Relaxed structures: Cs3Ag3As2

In Cs3Ag3As2, a fraction x of the Cs atoms was replaced by Rb. Every composition used one cell of 8 atoms with 3 of these sites, and the atoms and the lattice relaxed.

Cs3Ag3As2 (R-3m), relaxed in HSE06 (VASP):
{"group": "R-3m", "cell": {"a": 6.543, "c": 22.19}, "sites": [["Ag", "9d", 0, 0.5, 0.5], ["As", "6c", 0, 0, 0.2437], ["Cs", "3a", 0, 0, 0], ["Cs", "6c", 0, 0, 0.408]]}

Cs3Ag3As2 (R-3m), relaxed in LDA (GPAW):
{"group": "R-3m", "cell": {"a": 6.203, "c": 21.583}, "sites": [["Ag", "9d", 0, 0.5, 0.5], ["As", "6c", 0, 0, 0.2472], ["Cs", "3a", 0, 0, 0], ["Cs", "6c", 0, 0, 0.4094]]}

Cs3Ag3As2 (R-3m), relaxed in OFR2 (VASP):
{"group": "R-3m", "cell": {"a": 6.359, "c": 21.906}, "sites": [["Ag", "9d", 0, 0.5, 0.5], ["As", "6c", 0, 0, 0.246], ["Cs", "3a", 0, 0, 0], ["Cs", "6c", 0, 0, 0.409]]}

Cs3Ag3As2 (R-3m), relaxed in WC (SIESTA):
{"group": "R-3m", "cell": {"a": 6.289, "c": 22.013}, "sites": [["Ag", "9d", 0, 0.5, 0.5], ["As", "6c", 0, 0, 0.2485], ["Cs", "3a", 0, 0, 0], ["Cs", "6c", 0, 0, 0.4097]]}

Cs2RbAg3As2 (R-3m), relaxed in PBEsol (VASP):
{"group": "R-3m", "cell": {"a": 6.323, "c": 21.711}, "sites": [["Ag", "9d", 0, 0.5, 0.5], ["As", "6c", 0, 0, 0.2469], ["Cs", "6c", 0, 0, 0.4094], ["Rb", "3a", 0, 0, 0]]}

Cs2RbAg3As2 (R-3m), relaxed in r2SCAN (VASP):
{"group": "R-3m", "cell": {"a": 6.436, "c": 21.97}, "sites": [["Ag", "9d", 0, 0.5, 0.5], ["As", "6c", 0, 0, 0.2457], ["Cs", "6c", 0, 0, 0.4091], ["Rb", "3a", 0, 0, 0]]}

Cs2RbAg3As2 (R-3m), relaxed in LDA (GPAW):
{"group": "R-3m", "cell": {"a": 6.184, "c": 21.393}, "sites": [["Ag", "9d", 0, 0.5, 0.5], ["As", "6c", 0, 0, 0.2483], ["Cs", "6c", 0, 0, 0.4097], ["Rb", "3a", 0, 0, 0]]}

Cs2RbAg3As2 (R-3m), relaxed in OFR2 (VASP):
{"group": "R-3m", "cell": {"a": 6.33, "c": 21.753}, "sites": [["Ag", "9d", 0, 0.5, 0.5], ["As", "6c", 0, 0, 0.2471], ["Cs", "6c", 0, 0, 0.409], ["Rb", "3a", 0, 0, 0]]}

Cs2RbAg3As2 (R-3m), relaxed in WC (SIESTA):
{"group": "R-3m", "cell": {"a": 6.271, "c": 21.858}, "sites": [["Ag", "9d", 0, 0.5, 0.5], ["As", "6c", 0, 0, 0.2495], ["Cs", "6c", 0, 0, 0.4097], ["Rb", "3a", 0, 0, 0]]}

CsRb2Ag3As2 (R-3m), relaxed in WC (SIESTA):
{"group": "R-3m", "cell": {"a": 6.127, "c": 21.813}, "sites": [["Ag", "9d", 0, 0.5, 0.5], ["As", "6c", 0, 0, 0.2517], ["Cs", "3a", 0, 0, 0], ["Rb", "6c", 0, 0, 0.4099]]}

Rb3Ag3As2 (R-3m), relaxed in HSE06 (VASP):
{"group": "R-3m", "cell": {"a": 6.279, "c": 21.827}, "sites": [["Ag", "9d", 0, 0.5, 0.5], ["As", "6c", 0, 0, 0.2489], ["Rb", "3a", 0, 0, 0], ["Rb", "6c", 0, 0, 0.4078]]}

Rb3Ag3As2 (R-3m), relaxed in PBEsol (VASP):
{"group": "R-3m", "cell": {"a": 6.114, "c": 21.532}, "sites": [["Ag", "9d", 0, 0.5, 0.5], ["As", "6c", 0, 0, 0.2508], ["Rb", "3a", 0, 0, 0], ["Rb", "6c", 0, 0, 0.4094]]}

Rb3Ag3As2 (R-3m), relaxed in LDA (GPAW):
{"group": "R-3m", "cell": {"a": 5.977, "c": 21.194}, "sites": [["Ag", "9d", 0, 0.5, 0.5], ["As", "6c", 0, 0, 0.2524], ["Rb", "3a", 0, 0, 0], ["Rb", "6c", 0, 0, 0.4098]]}

Rb3Ag3As2 (R-3m), relaxed in OFR2 (VASP):
{"group": "R-3m", "cell": {"a": 6.107, "c": 21.587}, "sites": [["Ag", "9d", 0, 0.5, 0.5], ["As", "6c", 0, 0, 0.2512], ["Rb", "3a", 0, 0, 0], ["Rb", "6c", 0, 0, 0.4089]]}

Rb3Ag3As2 (R-3m), relaxed in WC (SIESTA):
{"group": "R-3m", "cell": {"a": 6.094, "c": 21.66}, "sites": [["Ag", "9d", 0, 0.5, 0.5], ["As", "6c", 0, 0, 0.2529], ["Rb", "3a", 0, 0, 0], ["Rb", "6c", 0, 0, 0.4096]]}
